Relaxed surfaces of LaAl12 (I4/mmm)

Miller indices refer to the conventional cell with roughly a = 9.3 Å, c = 5.4 Å. A slab's termination, or an adsorbate's site, needn't be the most stable one. Unless it was free, the lattice is the bulk crystal's, which may come from another functional.

A (100) slab (24 Al and 2 La atoms), relaxed in RPBE with the first 13 atoms held:
26
Lattice="5.4774 0 0 0 9.3834 0 0 0 23.6719" pbc="T T F"
Al 0 0 6.576
Al 1.36 2.311 7.479
Al 4.117 2.311 7.479
Al 0 4.692 7.461
Al 1.36 7.073 7.479
Al 4.117 7.073 7.479
Al 2.739 0 7.811
Al 2.739 4.692 8.559
La 0 0 9.91
Al 2.739 2.069 9.91
Al 0 3.34 9.91
Al 0 6.043 9.91
Al 2.739 7.314 9.91
Al 2.739 4.692 11.237
Al 2.739 0 11.957
Al 1.359 2.33 12.25
Al 4.119 2.33 12.25
Al 1.359 7.053 12.25
Al 4.119 7.053 12.25
Al 0 4.692 12.533
Al 0 0 13.36
La 2.739 4.692 14.386
Al 2.739 1.349 14.543
Al 2.739 8.034 14.543
Al 0 2.561 14.662
Al 0 6.823 14.662

A (100) slab (24 Al and 2 La atoms), relaxed in RPBE with the first 13 atoms held:
26
Lattice="5.4774 0 0 0 9.3834 0 0 0 23.6719" pbc="T T F"
Al 0 2.558 6.508
Al 0 6.825 6.508
Al 2.739 1.351 6.621
Al 2.739 8.032 6.621
La 2.739 4.692 6.77
Al 0 0 7.817
Al 0 4.692 8.639
Al 1.369 2.346 8.916
Al 4.108 2.346 8.916
Al 1.369 7.038 8.916
Al 4.108 7.038 8.916
Al 2.739 0 9.192
Al 2.739 4.692 9.91
La 0 0 11.138
Al 0 3.335 11.235
Al 0 6.048 11.235
Al 2.739 2.108 11.288
Al 2.739 7.275 11.288
Al 2.739 4.692 12.665
Al 2.739 0 13.308
Al 1.359 2.31 13.696
Al 4.119 2.31 13.696
Al 0 4.692 13.683
Al 1.359 7.074 13.696
Al 4.119 7.074 13.696
Al 0 0 14.483

A (100) slab with O added as an adsorbate (48 Al, 4 La and 1 O atoms), relaxed in RPBE with the first 26 atoms held:
53
Lattice="5.4774 9.3834 0 -5.4774 9.3834 0 0 0 23.6719" pbc="T T F"
Al 0 0 6.576
Al 0 9.383 6.576
Al 0 4.692 7.461
Al -4.117 7.073 7.479
Al -1.36 7.073 7.479
Al 1.36 7.073 7.479
Al 4.117 7.073 7.479
Al -4.117 11.694 7.479
Al -1.36 11.694 7.479
Al 1.36 11.694 7.479
Al 4.117 11.694 7.479
Al 0 14.075 7.461
Al -2.739 9.383 7.811
Al 2.739 9.383 7.811
Al -2.739 4.692 8.559
Al 2.739 4.692 8.559
La 0 0 9.91
Al 0 3.34 9.91
Al 0 6.043 9.91
Al -2.739 7.314 9.91
Al 2.739 7.314 9.91
La 0 9.383 9.91
Al -2.739 11.453 9.91
Al 2.739 11.453 9.91
Al 0 12.724 9.91
Al 0 15.427 9.91
Al 2.734 4.687 11.241
Al -2.705 4.689 11.253
Al -2.722 9.373 11.949
Al 2.748 9.369 11.94
Al 4.097 7.019 12.232
Al 4.134 11.681 12.241
Al 1.338 16.457 12.182
Al -1.384 7.032 12.281
Al 1.352 7.048 12.26
Al -4.094 11.686 12.258
Al -1.348 11.7 12.261
Al 1.387 11.714 12.254
Al 0.005 4.67 12.558
Al 0.023 14.072 12.572
Al 0.01 18.728 13.347
Al 0.063 9.387 13.363
La -2.717 14.052 14.389
Al 2.753 10.698 14.549
La 2.763 14.029 14.457
Al -2.632 7.983 14.633
Al 2.828 7.992 14.582
Al -2.741 10.682 14.561
Al 0.02 2.51 14.663
Al 0.056 6.857 14.682
Al 0.026 11.919 14.669
Al 0.031 16.158 14.679
O -3.753 6.728 15.39

A (100) slab with O added as an adsorbate (48 Al, 4 La and 1 O atoms), relaxed in RPBE with the first 26 atoms held:
53
Lattice="5.4774 9.3834 0 -5.4774 9.3834 0 0 0 23.6719" pbc="T T F"
Al 0 2.558 6.508
Al 0 6.825 6.508
Al 0 11.942 6.508
Al 0 16.209 6.508
Al -2.739 8.032 6.621
Al 2.739 8.032 6.621
Al -2.739 10.734 6.621
Al 2.739 10.734 6.621
La -2.739 4.692 6.77
La 2.739 4.692 6.77
Al 0 0 7.817
Al 0 9.383 7.817
Al 0 4.692 8.639
Al 0 14.075 8.639
Al -1.369 2.346 8.916
Al 1.369 2.346 8.916
Al -4.108 7.038 8.916
Al -1.369 7.038 8.916
Al 1.369 7.038 8.916
Al 4.108 7.038 8.916
Al -1.369 11.729 8.916
Al 1.369 11.729 8.916
Al -2.739 9.383 9.192
Al 2.739 9.383 9.192
Al -2.739 4.692 9.91
Al 2.739 4.692 9.91
La 0 9.379 11.071
Al 0 3.313 11.246
Al 0 15.404 11.225
La 0 18.732 11.159
Al 0 6.049 11.281
Al -2.721 7.254 11.299
Al 2.721 7.254 11.299
Al -2.734 11.48 11.286
Al 2.734 11.48 11.286
Al 0 12.705 11.266
Al -2.738 14.056 12.682
Al 2.738 14.056 12.682
Al -2.709 9.354 13.213
Al 2.709 9.354 13.213
Al 0 4.601 13.668
Al -4.106 7.07 13.723
Al 4.106 7.07 13.723
Al -4.117 11.639 13.691
Al 4.117 11.639 13.691
Al -1.385 11.752 13.74
Al 1.385 11.752 13.74
Al 0 14.101 13.687
Al -1.401 6.966 13.844
Al 1.401 6.966 13.844
Al 0 9.491 14.28
Al 0 18.749 14.52
O 0 7.746 14.853
